Relaxed structures from a DFT study of the aqueous cleavage of the In-Sb bond of In(OH)2(H2O)-SbH2 (a cluster model of InSb) by HCl; 3 further explicit waters, its parts already together

They can include metastable forms and fragments. Learned potentials proposed many of the starting structures.

The reactants' complex (1 Cl, 13 H, 1 In, 6 O and 1 Sb atoms, singlet), relaxed in B3LYP-D4 in a continuum of water:
22
pbc="F F F"
O -0.468 2.311 -1.329
In -0.928 1.26 0.408
O -1.198 -0.686 -0.728
O 1.225 0.844 0.813
Sb -2.398 1.466 2.747
Cl 0.481 -3.011 0.403
O 0.187 0.258 -2.867
O 2.15 -0.737 -1.154
O 1.119 -1.021 2.735
H -1.208 2.878 -1.595
H -0.707 -1.451 -0.322
H 1.271 0.224 1.595
H 1.632 0.325 0.059
H -2.614 -0.239 2.709
H -3.832 1.697 1.827
H -0.044 0.303 -3.806
H -0.78 -0.547 -1.616
H -0.058 1.14 -2.456
H 1.724 -1.538 -0.775
H 1.555 -0.464 -1.887
H 0.932 -1.745 2.088
H 1.959 -1.269 3.152

The products' complex (1 Cl, 13 H, 1 In, 6 O and 1 Sb atoms, singlet), relaxed in B3LYP-D4 in a continuum of water:
22
pbc="F F F"
O 0.137 -1.666 -0.698
In 0.546 0.298 -1.208
O -0.301 1.93 -0.255
O -1.247 0.218 -2.681
Sb -0.088 -0.48 3.183
Cl 2.064 0.725 -3.046
O 1.499 2.591 1.567
O 2.261 0.338 0.338
O -2.282 -2.049 -1.7
H 0.269 -1.775 0.258
H -0.666 2.553 -0.901
H -1.781 -0.592 -2.442
H -0.996 0.108 -3.613
H -1.202 -0.483 1.878
H -0.935 -1.753 3.971
H 0.739 2.485 0.923
H 1.125 2.377 2.436
H 2.116 1.14 0.917
H 0.929 -1.61 2.375
H 2.2 -0.43 0.93
H -2.973 -1.906 -1.035
H -1.415 -2.022 -1.198

An intermediate (1 Cl, 13 H, 1 In, 6 O and 1 Sb atoms, singlet), relaxed in B3LYP-D4 in a continuum of water:
22
pbc="F F F"
O 1.531 -0.781 -0.255
In -0.532 -1.615 -0.156
O -0.486 1.663 1.966
O -1.458 0.291 -0.105
Sb -0.752 -3.544 1.833
Cl -0.654 -2.15 -2.565
O -0.76 1.929 -2.07
O 1.971 0.529 2.027
O 1.801 1.063 -2.162
H 1.657 -0.102 -0.981
H -2.418 0.191 -0.009
H 1.757 -0.317 0.603
H -0.884 1.182 1.183
H -1.978 -4.345 0.93
H -1.931 -2.583 2.636
H -1.275 1.704 -2.859
H 1.085 0.978 2.086
H -1.084 1.304 -1.356
H 2.013 -0.057 2.798
H -0.451 2.595 1.703
H 0.87 1.409 -2.222
H 1.979 0.656 -3.024

An intermediate (1 Cl, 13 H, 1 In, 6 O and 1 Sb atoms, singlet), relaxed in B3LYP-D4 in a continuum of water:
22
pbc="F F F"
O -0.457 -0.099 2.225
In -0.416 1.214 0.378
O -1.877 0.007 -0.468
O 1.632 0.881 0.366
Sb -0.2 2.856 -2.203
Cl -1.179 3.122 1.693
O -1.337 -2.594 -0.625
O 2.648 -1.566 0.469
O 0.317 -2.508 1.559
H -1.331 -0.159 2.642
H -2.132 0.367 -1.331
H 3.397 -1.536 1.082
H 2.038 1.394 -0.349
H -1.545 3.714 -2.784
H 0.925 4.121 -2.321
H 0.199 2.078 -3.658
H -1.577 -1.621 -0.594
H -2.169 -3.067 -0.473
H 1.203 -2.277 1.182
H 2.305 -0.625 0.424
H -0.18 -1.053 2.016
H -0.264 -2.65 0.771

An intermediate (1 Cl, 13 H, 1 In, 6 O and 1 Sb atoms, singlet), relaxed in B3LYP-D4 in a continuum of water:
22
pbc="F F F"
O -0.064 -2.136 -0.884
In 0.012 -0.324 0.12
O -0.929 1.382 -0.579
O 1.92 0.158 -1.082
Sb 1.473 -0.189 2.533
Cl 1.558 3.145 -1.673
O -1.956 -0.835 1.254
O -3.069 1.585 0.936
O 1.436 -1.68 -3.035
H -0.969 -2.484 -0.893
H -0.259 2.026 -0.892
H 1.871 -0.376 -1.917
H 1.892 1.118 -1.348
H 2.307 1.247 2.799
H 0.597 -0.352 3.959
H 2.685 -1.338 2.731
H -2.477 -1.513 0.793
H -2.512 -0.005 1.243
H -2.26 1.706 0.356
H -2.937 2.173 1.695
H 0.773 -1.955 -2.34
H 0.907 -1.35 -3.777
